Relaxed crystal structures

PbNi6Mn2Te3O18 (P63/m), relaxed in r2SCAN+U:
{"group": "P6_3/m", "cell": {"a": 9.308, "c": 8.83}, "sites": [["Pb", "2b", 0, 0, 0], ["Ni", "12i", 0.0126, 0.3604, 0.0894], ["Mn", "4f", "1/3", "2/3", 0.0603], ["Te", "6h", 0.3624, 0.3371, 0.25], ["O", "6h", 0.1336, 0.5526, 0.25], ["O", "6h", 0.2927, 0.1066, 0.25], ["O", "12i", 0.1003, 0.7945, 0.0911], ["O", "12i", 0.1294, 0.5231, 0.5876]]}
